Relaxed point defects in AsNO2F6 (C2/m)

Each is one defect in a periodic cell, named by the atoms that it adds and removes. Nearby atoms may have rearranged, and its site needn't be the most stable one. Unless it was free, the lattice is the bulk crystal's, which may come from another functional.

Mo in place of one As atom (As7F48MoN8O16, charge +1), relaxed in HSE06:
80
Lattice="5.6458 -7.0617 5.2321 5.6458 7.0617 5.2321 -1.5793 0 10.5568" pbc="T T T"
O 1.915 -0.001 3.005
F 2.656 -2.378 4.012
F 2.654 2.378 4.011
F 3.927 0.002 4.982
As 2.496 -3.571 5.259
As -0.789 0 5.273
As 2.495 3.57 5.259
F 4.223 -3.598 5.475
F 0.934 0 5.466
F 4.222 3.597 5.474
F 5.529 -5.793 6.52
F 2.363 -2.335 6.471
F 5.472 -1.218 6.452
F 5.473 1.218 6.452
F 2.361 2.335 6.47
F 5.528 5.792 6.522
O 3.2 0.001 7.51
O 6.31 -3.444 7.615
O 6.309 3.447 7.615
N 2.123 0 7.82
N 8.306 -0.001 7.788
N 5.234 -3.457 7.938
N 5.233 3.458 7.938
O 1.043 -0.001 8.127
O 7.244 -0.002 8.15
O 4.157 -3.481 8.253
O 4.156 3.48 8.252
F 4.995 -5.841 9.27
F 1.714 -2.281 9.288
F 8.294 -2.243 9.282
F 5.033 -1.214 9.284
F 5.036 1.219 9.285
F 8.294 2.243 9.282
F 1.713 2.282 9.286
F 4.994 5.841 9.271
F 6.421 -3.493 10.282
F 3.141 0.004 10.252
F 9.489 0 10.285
F 6.422 3.494 10.282
As 4.857 0.002 10.509
Mo -1.578 -0.001 10.552
F 3.289 -3.493 10.739
F 0.228 -0.001 10.729
F 3.289 3.492 10.738
F 6.574 0.001 10.767
F 4.72 -5.84 11.738
F 7.997 -2.283 11.734
F 1.417 -2.243 11.74
F 4.679 -1.215 11.734
F 4.682 1.219 11.735
F 1.416 2.242 11.738
F 7.998 2.283 11.735
F 4.72 5.841 11.738
O 5.553 -3.481 12.768
O 5.555 3.484 12.768
O 2.472 0.001 12.868
O 8.671 0.001 12.884
N 4.476 -3.458 13.083
N 4.477 3.458 13.082
N 1.41 0.001 13.227
N 7.592 0 13.195
O 3.4 -3.446 13.406
O 3.401 3.444 13.405
O 6.516 -0.001 13.509
F 4.189 -5.793 14.492
F 7.349 2.337 14.55
F 4.188 5.791 14.49
F 7.349 -2.336 14.551
F 4.241 -1.218 14.562
F 4.243 1.219 14.564
F 5.488 -3.598 15.546
F 8.78 0.001 15.544
F 5.488 3.599 15.546
As 7.215 -3.572 15.761
As 4.068 0 15.786
As 7.215 3.571 15.762
F 5.787 -0.001 16.033
F 7.056 -2.379 17.01
F 7.054 2.378 17.009
O 7.799 0 18.008

Mo in place of one As atom (As7F48MoN8O16, atomic moments summing to 1 μB), loosely relaxed in HSE06:
80
Lattice="5.6458 -7.0617 5.2321 5.6458 7.0617 5.2321 -1.5793 0 10.5568" pbc="T T T"
O 1.765 -0.003 2.941
F 2.587 -2.279 4.046
F 2.563 2.29 4.034
F 3.931 0.022 4.999
As 2.442 -3.512 5.261
As -0.787 0.001 5.271
As 2.44 3.517 5.257
F 4.165 -3.513 5.464
F 0.936 -0.01 5.483
F 4.163 3.485 5.461
F 5.492 -5.724 6.521
F 2.305 -2.306 6.505
F 5.473 -1.216 6.46
F 5.502 1.214 6.466
F 2.284 2.308 6.495
F 5.466 5.722 6.516
O 6.346 -3.457 7.581
O 3.127 0.01 7.553
O 6.345 3.475 7.581
N 5.268 -3.497 7.891
N 2.053 0.001 7.878
N 8.471 0 7.862
N 5.266 3.5 7.89
O 4.19 -3.534 8.202
O 0.979 -0.009 8.203
O 7.395 -0.002 8.182
O 4.187 3.522 8.2
F 8.252 -2.337 9.25
F 8.231 2.349 9.243
F 5.011 -5.841 9.278
F 1.765 -2.313 9.312
F 5.019 -1.213 9.275
F 5.045 1.224 9.288
F 1.742 2.316 9.304
F 4.996 5.843 9.274
F 9.42 0.017 10.184
F 6.364 -3.515 10.289
F 3.144 0.02 10.257
F 6.366 3.554 10.289
As 4.859 0.001 10.507
F 3.344 -3.548 10.731
F 3.344 3.512 10.729
F 0.289 -0.018 10.824
F 6.573 -0.018 10.759
F 4.72 -5.843 11.732
F 7.97 -2.319 11.713
F 4.668 -1.22 11.728
F 4.695 1.215 11.74
F 7.946 2.318 11.707
F 4.705 5.841 11.727
F 1.482 -2.342 11.776
F 1.462 2.33 11.766
O 5.521 -3.518 12.82
O 2.33 0.003 12.835
O 8.733 0.009 12.808
O 5.52 3.533 12.821
N 4.442 -3.496 13.13
N 7.66 0 13.137
N 4.442 3.494 13.13
N 1.256 0 13.158
O 3.364 -3.471 13.439
O 3.363 3.453 13.438
O 6.587 -0.009 13.466
F 4.239 -5.727 14.496
F 7.424 -2.311 14.526
F 7.403 2.31 14.518
F 4.213 5.726 14.491
F 4.215 -1.214 14.557
F 4.245 1.217 14.564
F 8.78 0.01 15.525
F 5.545 -3.495 15.559
F 5.544 3.521 15.559
As 7.268 -3.521 15.763
As 4.07 0 15.789
As 7.267 3.517 15.76
Mo 4.065 7.061 15.786
F 5.788 -0.021 16.023
F 7.147 -2.297 16.989
F 7.123 2.286 16.979
O 7.959 0.002 18.07

W in place of one As atom (As7F48N8O16W, charge +1), relaxed in r2SCAN+rVV10:
80
Lattice="5.6458 -7.0617 5.2321 5.6458 7.0617 5.2321 -1.5793 0 10.5568" pbc="T T T"
O 1.921 0 3.01
F 2.649 -2.37 4.007
F 2.65 2.371 4.005
F 3.918 0.001 4.983
As 2.493 -3.57 5.259
As -0.789 0.001 5.273
As 2.496 3.569 5.259
F 4.231 -3.6 5.467
F 0.943 0 5.458
F 4.232 3.599 5.467
F 5.524 -5.775 6.541
F 2.368 -2.331 6.479
F 5.473 -1.224 6.458
F 5.475 1.224 6.46
F 2.368 2.329 6.478
F 5.524 5.773 6.541
O 3.218 0.001 7.507
O 6.323 -3.439 7.612
O 6.322 3.442 7.613
N 2.131 0 7.819
N 8.291 -0.001 7.786
N 5.237 -3.457 7.936
N 5.235 3.457 7.936
O 1.041 -0.001 8.125
O 7.221 -0.002 8.157
O 4.149 -3.485 8.251
O 4.147 3.483 8.251
F 4.99 -5.836 9.264
F 1.707 -2.273 9.284
F 8.287 -2.24 9.275
F 5.031 -1.222 9.276
F 5.035 1.225 9.277
F 8.283 2.239 9.274
F 1.709 2.274 9.282
F 4.989 5.837 9.264
F 6.412 -3.493 10.292
F 3.131 0.004 10.253
F 9.46 0 10.282
F 6.41 3.494 10.292
As 4.857 0.001 10.507
W -1.579 0.001 10.554
F 3.299 -3.494 10.729
F 0.253 -0.001 10.735
F 3.301 3.493 10.727
F 6.582 -0.001 10.763
F 4.725 -5.837 11.747
F 8.005 -2.275 11.738
F 1.426 -2.238 11.748
F 4.679 -1.223 11.738
F 4.683 1.224 11.739
F 1.427 2.238 11.746
F 8.002 2.275 11.738
F 4.724 5.837 11.747
O 5.561 -3.483 12.77
O 5.564 3.486 12.769
O 2.495 0.002 12.86
O 8.672 0.001 12.887
N 4.473 -3.455 13.084
N 4.477 3.456 13.083
N 1.424 0.001 13.229
N 7.583 0 13.196
O 3.387 -3.439 13.408
O 3.39 3.439 13.407
O 6.497 -0.001 13.512
F 4.19 -5.772 14.474
F 7.345 -2.33 14.543
F 7.342 2.331 14.543
F 4.19 5.773 14.473
F 4.239 -1.223 14.557
F 4.24 1.224 14.558
F 5.481 -3.6 15.554
F 8.77 0 15.554
F 5.48 3.601 15.553
As 7.218 -3.571 15.761
As 4.067 0 15.787
As 7.216 3.571 15.762
F 5.796 0 16.033
F 7.064 -2.372 17.013
F 7.061 2.371 17.014
O 7.794 0 18.004

W in place of one As atom (As7F48N8O16W, charge -1), loosely relaxed in r2SCAN+rVV10:
80
Lattice="5.6458 -7.0617 5.2321 5.6458 7.0617 5.2321 -1.5793 0 10.5568" pbc="T T T"
O 1.822 -0.005 2.967
F 2.627 -2.303 4.06
F 2.608 2.31 4.053
F 3.923 0.014 5.025
As 2.477 -3.518 5.284
As 2.474 3.522 5.281
F 4.214 -3.551 5.488
F 0.936 -0.011 5.476
F 4.21 3.526 5.494
F 5.566 -5.721 6.515
F 2.351 -2.303 6.531
F 5.471 -1.232 6.454
F 5.488 1.234 6.458
F 2.324 2.303 6.523
F 5.535 5.729 6.525
O 3.241 0.012 7.524
O 6.422 -3.432 7.597
O 6.417 3.455 7.602
N 2.151 0.003 7.838
N 5.33 -3.454 7.905
N 5.324 3.455 7.908
O 1.054 -0.005 8.128
O 7.31 -0.001 8.059
N 8.486 -0.002 8.145
O 4.237 -3.486 8.211
O 4.23 3.467 8.212
F 1.74 2.308 9.246
F 4.997 -5.836 9.26
F 1.749 -2.305 9.254
F 8.276 -2.31 9.297
F 5.038 -1.225 9.286
F 5.065 1.234 9.297
F 8.254 2.319 9.289
F 4.98 5.829 9.267
F 3.153 0.021 10.236
F 6.383 -3.523 10.319
F 9.438 0.021 10.332
F 6.386 3.553 10.324
As 4.856 -7.061 10.499
W -1.575 -0.002 10.548
As 4.872 0.001 10.515
F 3.342 -3.54 10.68
F 0.286 -0.018 10.674
F 3.345 3.513 10.684
F 6.592 -0.016 10.792
F 4.73 -5.829 11.734
F 1.465 -2.315 11.715
F 4.681 -1.23 11.735
F 4.707 1.228 11.744
F 1.449 2.304 11.706
F 4.714 5.839 11.739
F 7.989 -2.317 11.758
F 7.976 2.314 11.751
O 5.498 -3.476 12.791
O 5.494 3.499 12.79
N 1.226 0.002 12.867
O 2.403 0.001 12.946
O 8.671 0.007 12.868
N 4.405 -3.458 13.094
N 4.402 3.462 13.097
N 7.577 -0.002 13.172
O 3.312 -3.449 13.399
O 3.31 3.433 13.404
O 6.492 -0.01 13.504
F 4.201 -5.732 14.48
F 7.406 -2.31 14.477
F 7.384 2.312 14.469
F 4.167 5.721 14.485
F 4.226 -1.232 14.554
F 4.242 1.236 14.558
F 5.518 -3.531 15.506
F 8.775 0.012 15.525
F 5.515 3.549 15.51
As 7.255 -3.529 15.72
As 7.252 3.525 15.718
As 4.066 0.001 15.783
F 5.789 -0.01 15.987
F 7.121 -2.314 16.944
F 7.105 2.306 16.937
O 7.891 0.002 18.043

W in place of one As atom (As7F48N8O16W, atomic moments summing to 0.8 μB), loosely relaxed in r2SCAN+rVV10:
80
Lattice="5.6458 -7.0617 5.2321 5.6458 7.0617 5.2321 -1.5793 0 10.5568" pbc="T T T"
O 1.849 -0.005 2.95
F 2.641 -2.324 4.045
F 2.617 2.335 4.036
F 3.922 0.016 4.998
As 2.486 -3.537 5.277
As 2.488 3.542 5.278
F 0.942 -0.012 5.446
F 4.223 -3.577 5.483
F 4.225 3.548 5.482
F 5.563 -5.749 6.531
F 2.366 -2.312 6.515
F 5.461 -1.231 6.45
F 5.483 1.229 6.456
F 2.343 2.313 6.508
F 5.536 5.749 6.53
O 3.244 0.01 7.515
O 6.402 -3.412 7.608
O 6.399 3.434 7.609
N 2.154 0.002 7.817
N 5.312 -3.442 7.92
N 5.309 3.445 7.919
O 1.059 -0.007 8.108
O 7.269 -0.005 8.076
N 8.432 0 8.057
O 4.222 -3.482 8.225
O 4.218 3.466 8.223
F 4.993 -5.835 9.256
F 1.737 -2.285 9.262
F 8.291 -2.28 9.293
F 5.039 -1.224 9.281
F 5.064 1.231 9.291
F 1.718 2.287 9.253
F 8.266 2.291 9.284
F 4.976 5.834 9.256
F 3.152 0.018 10.24
F 6.4 -3.501 10.315
F 9.446 0.02 10.323
F 6.398 3.541 10.314
W -1.577 0.001 10.547
As 4.875 0 10.511
F 3.326 -3.516 10.695
F 0.278 -0.017 10.692
F 3.327 3.485 10.694
F 6.595 -0.016 10.784
F 4.742 -5.833 11.735
F 1.45 -2.278 11.724
F 4.681 -1.228 11.734
F 4.705 1.224 11.744
F 1.433 2.269 11.715
F 7.982 2.302 11.748
F 4.725 5.836 11.735
F 8.009 -2.3 11.756
O 5.51 -3.481 12.783
O 5.507 3.496 12.779
O 2.458 0.005 12.913
O 8.664 0.009 12.884
N 1.304 0.001 12.98
N 4.419 -3.453 13.086
N 4.417 3.451 13.085
N 7.574 0 13.192
O 3.329 -3.435 13.396
O 3.328 3.417 13.397
O 6.489 -0.009 13.512
F 4.197 -5.749 14.474
F 7.387 -2.325 14.495
F 4.223 -1.228 14.549
F 7.367 2.327 14.489
F 4.169 5.749 14.474
F 4.245 1.23 14.554
F 5.503 -3.556 15.522
F 8.773 0.012 15.541
F 5.501 3.581 15.522
As 7.24 -3.551 15.729
As 10.502 0.001 15.728
As 7.238 3.548 15.729
As 4.067 0 15.782
F 5.788 -0.016 16.003
F 7.109 -2.346 16.967
F 7.087 2.338 16.96
O 7.873 0.004 18.046

W in place of one As atom (As7F48N8O16W, charge +1), relaxed in HSE06:
80
Lattice="5.6458 -7.0617 5.2321 5.6458 7.0617 5.2321 -1.5793 0 10.5568" pbc="T T T"
O 1.916 -0.001 3.007
F 2.655 -2.375 4.013
F 2.657 2.375 4.011
F 3.928 0.002 4.977
As 2.495 -3.568 5.26
As -0.789 0.001 5.273
As 2.497 3.568 5.259
F 4.221 -3.599 5.472
F 0.934 0.001 5.464
F 4.224 3.597 5.472
F 5.469 -1.219 6.45
F 5.533 -5.78 6.539
F 2.364 -2.333 6.472
F 5.47 1.218 6.451
F 2.366 2.333 6.47
F 5.531 5.78 6.537
O 3.204 0.001 7.509
O 6.311 -3.435 7.62
O 6.311 3.437 7.622
N 2.125 0 7.816
N 8.305 -0.001 7.789
N 5.234 -3.454 7.941
N 5.234 3.454 7.941
O 1.044 -0.001 8.121
O 7.244 -0.002 8.153
O 4.156 -3.483 8.252
O 4.156 3.481 8.252
F 4.992 -5.842 9.272
F 1.714 -2.282 9.288
F 8.295 -2.246 9.281
F 5.036 -1.217 9.282
F 5.039 1.218 9.283
F 8.291 2.246 9.282
F 1.712 2.284 9.286
F 4.991 5.842 9.271
F 3.142 0.004 10.245
F 6.423 -3.499 10.284
F 9.469 0.001 10.292
F 6.421 3.5 10.286
As 4.857 0.001 10.506
W -1.579 0.001 10.555
F 3.29 -3.499 10.737
F 0.246 0 10.723
F 3.289 3.498 10.736
F 6.573 -0.003 10.769
F 4.722 -5.841 11.739
F 8.001 -2.285 11.734
F 1.419 -2.247 11.74
F 4.675 -1.217 11.73
F 4.679 1.218 11.732
F 1.419 2.246 11.739
F 7.996 2.284 11.734
F 4.722 5.842 11.739
O 5.554 -3.481 12.768
O 5.556 3.485 12.769
O 2.471 0.002 12.863
O 8.669 0.001 12.891
N 4.476 -3.453 13.08
N 4.478 3.454 13.08
N 1.41 0.001 13.226
N 7.589 0 13.199
O 3.399 -3.436 13.4
O 3.401 3.435 13.399
O 6.511 -0.001 13.509
F 4.182 -5.781 14.478
F 7.346 -2.334 14.549
F 7.346 2.335 14.549
F 4.18 5.782 14.477
F 4.245 -1.218 14.563
F 4.246 1.22 14.564
F 5.489 -3.599 15.549
F 8.779 0 15.547
F 5.488 3.601 15.55
As 7.215 -3.569 15.761
As 4.067 0 15.785
As 7.215 3.569 15.762
F 5.786 -0.001 16.038
F 7.056 -2.376 17.01
F 7.054 2.376 17.009
O 7.798 0.001 18.006

Cr in place of one As atom (As7CrF48N8O16, charge +1), loosely relaxed in r2SCAN+rVV10:
80
Lattice="5.6458 -7.0617 5.2321 5.6458 7.0617 5.2321 -1.5793 0 10.5568" pbc="T T T"
O 1.896 0 2.994
F 2.679 -2.401 3.998
F 2.682 2.401 3.998
F 3.916 0.002 4.992
As 2.511 -3.587 5.263
As 2.507 3.588 5.26
F 4.245 -3.615 5.488
F 0.942 0.001 5.47
F 4.245 3.614 5.49
F 5.527 -5.841 6.456
F 2.368 -2.335 6.465
F 5.481 -1.225 6.46
F 5.483 1.224 6.46
F 2.372 2.336 6.465
F 5.526 5.841 6.455
O 3.184 0.002 7.516
O 6.306 -3.48 7.595
O 6.305 3.482 7.595
N 2.099 0.001 7.838
N 8.313 -0.001 7.792
N 5.223 -3.476 7.929
N 5.221 3.476 7.93
O 7.239 -0.002 8.149
O 1.011 0 8.153
O 4.139 -3.482 8.258
O 4.138 3.481 8.26
F 5 -5.835 9.261
F 1.703 -2.266 9.272
F 8.322 -2.206 9.292
F 5.019 -1.223 9.273
F 5.023 1.222 9.276
F 8.315 2.208 9.291
F 1.708 2.269 9.269
F 4.999 5.837 9.264
F 6.429 -3.471 10.272
F 3.129 0.004 10.27
F 9.572 0.001 10.29
F 6.429 3.474 10.271
As 4.859 -7.057 10.504
As 4.858 -0.003 10.509
Cr -1.578 0 10.555
F 3.281 -3.471 10.75
F 0.144 -0.001 10.727
F 6.587 -0.002 10.745
F 3.282 3.469 10.748
F 4.716 -5.833 11.746
F 1.39 -2.207 11.731
F 4.691 -1.223 11.742
F 4.696 1.223 11.74
F 1.395 2.204 11.728
F 4.714 5.838 11.744
F 8.008 -2.27 11.751
F 8.001 2.27 11.75
O 5.571 -3.481 12.762
O 5.572 3.486 12.76
O 2.478 0.001 12.869
O 8.7 0.001 12.856
N 4.487 -3.476 13.092
N 4.488 3.476 13.09
N 1.403 0.001 13.223
N 7.613 0 13.175
O 3.404 -3.481 13.426
O 3.405 3.478 13.425
O 6.529 -0.002 13.501
F 4.19 -5.842 14.561
F 7.345 -2.338 14.556
F 4.233 -1.225 14.555
F 4.235 1.225 14.558
F 7.338 2.338 14.555
F 4.188 5.84 14.561
F 5.466 -3.615 15.531
F 8.773 0.001 15.539
F 5.465 3.616 15.533
As 7.2 -3.59 15.76
As 4.066 -0.002 15.786
As 7.202 3.59 15.759
F 5.797 -0.001 16.025
F 7.035 -2.402 17.023
F 7.028 2.402 17.021
O 7.82 0 18.02

Cr in place of one As atom (As7CrF48N8O16, charge -1, atomic moments summing to 1.9 μB), loosely relaxed in r2SCAN+rVV10:
80
Lattice="5.6458 -7.0617 5.2321 5.6458 7.0617 5.2321 -1.5793 0 10.5568" pbc="T T T"
N 2.508 -0.003 2.328
O 1.508 -0.005 2.89
F 2.496 -2.208 4.068
F 2.489 2.208 4.064
F 3.919 0.008 5.045
As 5.645 0.001 5.233
As 2.384 -3.473 5.259
As -0.789 0 5.271
As 2.377 3.474 5.252
F 4.115 -3.445 5.46
F 0.937 -0.006 5.506
F 4.11 3.435 5.46
F 5.349 -5.794 6.47
F 2.219 -2.299 6.542
F 5.508 -1.226 6.472
F 5.517 1.229 6.473
F 2.211 2.3 6.536
F 5.343 5.79 6.467
O 6.359 -3.558 7.512
O 6.359 3.564 7.516
O 3.079 0.006 7.569
N 5.273 -3.559 7.832
N 5.272 3.56 7.833
N 2.006 0.001 7.935
O 4.189 -3.549 8.162
O 4.187 3.544 8.159
O 0.932 -0.004 8.3
O 7.645 0 8.275
F 8.203 -2.414 9.212
F 8.195 2.417 9.213
F 5.009 -5.836 9.273
F 1.803 -2.318 9.337
F 5.012 -1.223 9.275
F 5.015 1.23 9.281
F 1.799 2.321 9.334
F 4.999 5.836 9.271
F 9.441 0.004 10.023
F 6.293 -3.549 10.283
F 3.133 0.005 10.277
F 6.297 3.558 10.284
As 4.86 -0.001 10.512
Cr -1.578 0 10.552
F 3.417 -3.557 10.735
F 6.585 0.001 10.747
F 3.416 3.547 10.734
F 0.273 -0.006 10.987
F 4.713 -5.838 11.738
F 7.917 -2.323 11.683
F 4.698 -1.226 11.744
F 4.701 1.227 11.745
F 7.909 2.32 11.683
F 4.703 5.838 11.736
F 1.517 -2.415 11.807
F 1.512 2.411 11.803
O 2.067 0 12.744
O 8.778 0.004 12.712
O 5.525 -3.549 12.858
O 5.524 3.556 12.858
N 7.707 -0.001 13.082
N 4.44 -3.56 13.185
N 4.439 3.561 13.186
O 3.354 -3.56 13.504
O 6.636 -0.006 13.454
O 3.353 3.554 13.504
F 4.371 -5.792 14.544
F 7.503 -2.302 14.481
F 7.492 2.302 14.478
F 4.365 5.791 14.542
F 4.197 -1.227 14.55
F 4.206 1.23 14.552
F 8.775 0.007 15.505
F 5.599 -3.438 15.557
F 5.599 3.447 15.559
As 7.329 -3.475 15.764
As 7.332 3.476 15.762
F 5.792 -0.004 15.979
F 7.225 -2.21 16.954
F 7.216 2.21 16.951
O 8.202 0.003 18.122
N 7.204 0.002 18.69

Cr in place of one As atom (As7CrF48N8O16, charge -3, atomic moments summing to 3.4 μB), loosely relaxed in r2SCAN+rVV10:
80
Lattice="5.6458 -7.0617 5.2321 5.6458 7.0617 5.2321 -1.5793 0 10.5568" pbc="T T T"
N 2.475 -0.13 2.353
O 1.513 -0.252 2.968
F 2.215 2.189 3.941
F 2.746 -2.198 4.136
F 3.909 0.244 5.031
As 2.545 -3.483 5.277
F 3.987 3.224 5.277
As -0.76 -0.039 5.369
F 4.272 -3.578 5.484
F 0.964 -0.241 5.618
F 5.355 -1.183 6.441
F 1.994 2.282 6.404
F 5.643 1.242 6.458
F 5.326 -5.793 6.647
F 2.496 -2.323 6.597
F 5.166 5.861 6.578
O 6.333 -3.486 7.418
O 3.002 0.168 7.515
N 5.296 3.713 7.503
O 6.466 3.591 7.689
N 5.267 -3.655 7.763
N 1.965 0.115 7.969
O 4.28 3.453 8.067
O 4.213 -3.756 8.166
N 8.827 0.153 8.201
O 7.688 0.015 8.271
O 0.923 0.06 8.415
F 8.191 -2.449 9.102
F 4.81 -1.193 9.141
F 1.791 -2.421 9.203
F 8.264 2.403 9.243
F 5.057 1.234 9.29
F 5.181 -5.892 9.387
F 1.799 2.418 9.383
F 4.904 5.794 9.388
F 9.394 0.058 10.089
F 6.203 -3.385 10.18
F 3.037 0.162 10.193
As 7.921 -3.608 10.385
As 4.762 -0.02 10.439
F 6.464 3.683 10.38
F 3.306 -3.804 10.552
Cr 11.232 0.016 10.564
As 1.823 3.664 10.595
F 6.481 -0.192 10.695
F 3.539 3.429 10.817
F 0.216 -0.068 11.09
F 7.968 -2.334 11.563
F 4.439 -1.271 11.58
F 1.563 -2.427 11.654
F 4.709 1.147 11.745
F 7.986 2.296 11.693
F 4.892 -5.884 11.833
F 1.543 2.475 11.848
F 4.61 5.815 11.841
O 8.653 -0.055 12.845
O 2.03 -0.023 12.753
O 5.557 3.508 12.77
O 5.645 -3.067 13.001
N 4.628 -3.694 13.127
N 7.554 -0.185 13.108
N 4.494 3.55 13.16
O 3.478 -3.425 13.324
O 6.459 -0.363 13.357
O 3.429 3.585 13.542
F 7.234 2.191 14.391
F 4.036 -1.165 14.527
F 4.323 1.256 14.539
F 7.792 -2.209 14.603
F 4.285 5.843 14.605
F 4.399 -5.718 14.766
F 5.502 3.55 15.467
F 8.816 0.162 15.613
F 5.763 -3.167 15.672
As 7.23 3.406 15.672
As 4.052 0.035 15.772
F 5.774 -0.167 15.953
F 7.001 2.173 16.86
F 7.511 -2.153 17.058
O 8.253 0.313 18.229

Cr in place of one As atom (As7CrF48N8O16, charge -2, atomic moments summing to 2.7 μB), loosely relaxed in r2SCAN+rVV10:
80
Lattice="5.6458 -7.0617 5.2321 5.6458 7.0617 5.2321 -1.5793 0 10.5568" pbc="T T T"
O 1.54 -0.022 2.862
F 2.467 -2.195 4.083
F 2.478 2.203 4.064
F 3.926 0.019 5.096
As 2.371 -3.455 5.273
As 5.657 0.009 5.266
As 2.368 3.465 5.261
F 4.089 -3.413 5.506
F 0.935 -0.006 5.463
F 4.101 3.414 5.464
F 5.369 -5.772 6.438
F 5.526 -1.202 6.525
F 5.533 1.248 6.499
F 2.203 2.287 6.534
F 5.343 5.766 6.478
F 2.184 -2.269 6.551
O 6.36 -3.572 7.532
O 6.372 3.594 7.522
O 3.058 0.035 7.57
N 5.273 -3.571 7.844
N 5.281 3.586 7.825
N 1.979 0.015 7.921
O 4.194 3.555 8.145
O 4.187 -3.554 8.168
O 0.901 -0.001 8.273
O 7.688 0.02 8.278
F 5.017 -5.855 9.196
F 8.201 -2.418 9.222
F 5.004 5.821 9.24
F 1.712 -2.344 9.286
F 5.029 -1.196 9.257
F 5.028 1.251 9.267
F 8.162 2.415 9.254
F 1.828 2.309 9.398
F 9.469 0.006 10.008
F 3.135 0.027 10.243
F 6.291 -3.549 10.269
F 6.279 3.574 10.304
Cr -1.552 -0.017 10.547
As 4.86 0.023 10.498
As 1.729 3.582 10.579
F 3.361 -3.536 10.652
F 6.591 0.027 10.736
F 3.469 3.537 10.758
F 0.304 -0.007 10.986
F 4.702 -5.82 11.648
F 1.422 -2.417 11.745
F 7.918 -2.328 11.686
F 4.691 -1.186 11.718
F 4.708 1.258 11.727
F 7.884 2.352 11.717
F 4.695 5.848 11.692
F 1.593 2.412 11.869
O 2.095 -0.057 12.723
O 8.757 -0.005 12.658
N 0.952 -0.036 12.838
O 5.455 -3.454 12.907
O 5.503 3.607 12.87
N 7.694 -0.04 13.053
N 4.425 3.597 13.22
N 4.422 -3.775 13.394
O 3.287 -3.432 13.42
O 6.632 -0.078 13.448
O 3.34 3.551 13.54
F 7.444 2.274 14.446
F 4.456 -5.926 14.456
F 7.549 -2.304 14.537
F 4.209 -1.212 14.606
F 4.2 1.231 14.575
F 4.383 5.705 14.565
F 8.774 0.002 15.432
F 5.549 3.376 15.539
F 5.651 -3.424 15.685
As 10.5 0.005 15.686
As 7.284 3.456 15.734
F 5.807 0.013 16.009
F 7.196 2.193 16.92
F 7.32 -2.207 17.008
O 8.236 0.036 18.111
N 7.25 0.028 18.699

Cr in place of one As atom (As7CrF48N8O16, atomic moments summing to 1 μB), loosely relaxed in r2SCAN+rVV10:
80
Lattice="5.6458 -7.0617 5.2321 5.6458 7.0617 5.2321 -1.5793 0 10.5568" pbc="T T T"
O 1.746 -0.001 2.931
F 2.6 -2.316 4.016
F 2.599 2.317 4.015
F 3.918 0.002 5.004
As 2.446 -3.533 5.26
As -0.789 0.001 5.273
As 2.445 3.534 5.258
F 4.177 -3.544 5.468
F 0.941 -0.001 5.488
F 4.176 3.54 5.471
F 5.5 -5.811 6.467
F 2.308 -2.299 6.485
F 5.49 -1.224 6.463
F 5.493 1.223 6.464
F 2.305 2.299 6.484
F 5.497 5.811 6.468
O 6.336 -3.516 7.553
O 3.106 0.002 7.569
O 6.335 3.519 7.553
N 5.252 -3.521 7.879
N 2.022 0.001 7.898
N 8.468 0 7.867
N 5.25 3.522 7.88
O 4.168 -3.526 8.208
O 0.938 -0.001 8.229
O 7.383 -0.002 8.193
O 4.166 3.523 8.211
F 5.007 -5.837 9.269
F 1.773 -2.308 9.292
F 8.237 -2.298 9.261
F 5.007 -1.224 9.272
F 5.012 1.225 9.273
F 1.773 2.311 9.29
F 8.232 2.3 9.259
F 5.004 5.838 9.269
F 9.525 0.002 10.237
F 6.36 -3.535 10.277
F 3.13 0.003 10.287
F 6.361 3.539 10.277
As 4.86 0 10.508
Cr -1.579 0 10.554
F 3.349 -3.538 10.744
F 6.588 -0.003 10.725
F 3.352 3.535 10.744
F 0.188 -0.002 10.776
F 4.71 -5.838 11.743
F 7.94 -2.311 11.733
F 4.702 -1.225 11.741
F 4.707 1.225 11.742
F 7.937 2.31 11.73
F 4.706 5.84 11.743
F 1.477 -2.3 11.762
F 1.476 2.298 11.761
O 5.543 -3.524 12.812
O 2.333 0.001 12.823
O 8.777 0.002 12.782
O 5.542 3.529 12.811
N 4.459 -3.522 13.141
N 1.248 0 13.148
N 7.694 0 13.115
N 4.458 3.522 13.142
O 6.61 -0.002 13.446
O 3.374 -3.518 13.468
O 3.374 3.515 13.469
F 4.217 -5.811 14.547
F 7.407 -2.299 14.538
F 4.222 -1.225 14.55
F 7.403 2.3 14.535
F 4.214 5.811 14.547
F 4.225 1.225 14.552
F 8.772 0.003 15.523
F 5.535 -3.541 15.552
F 5.533 3.544 15.552
As 7.267 -3.532 15.764
As 4.068 0 15.784
As 7.265 3.533 15.761
F 5.796 -0.002 16.012
F 7.114 -2.317 17.008
F 7.11 2.316 17.005
O 7.969 0.002 18.083
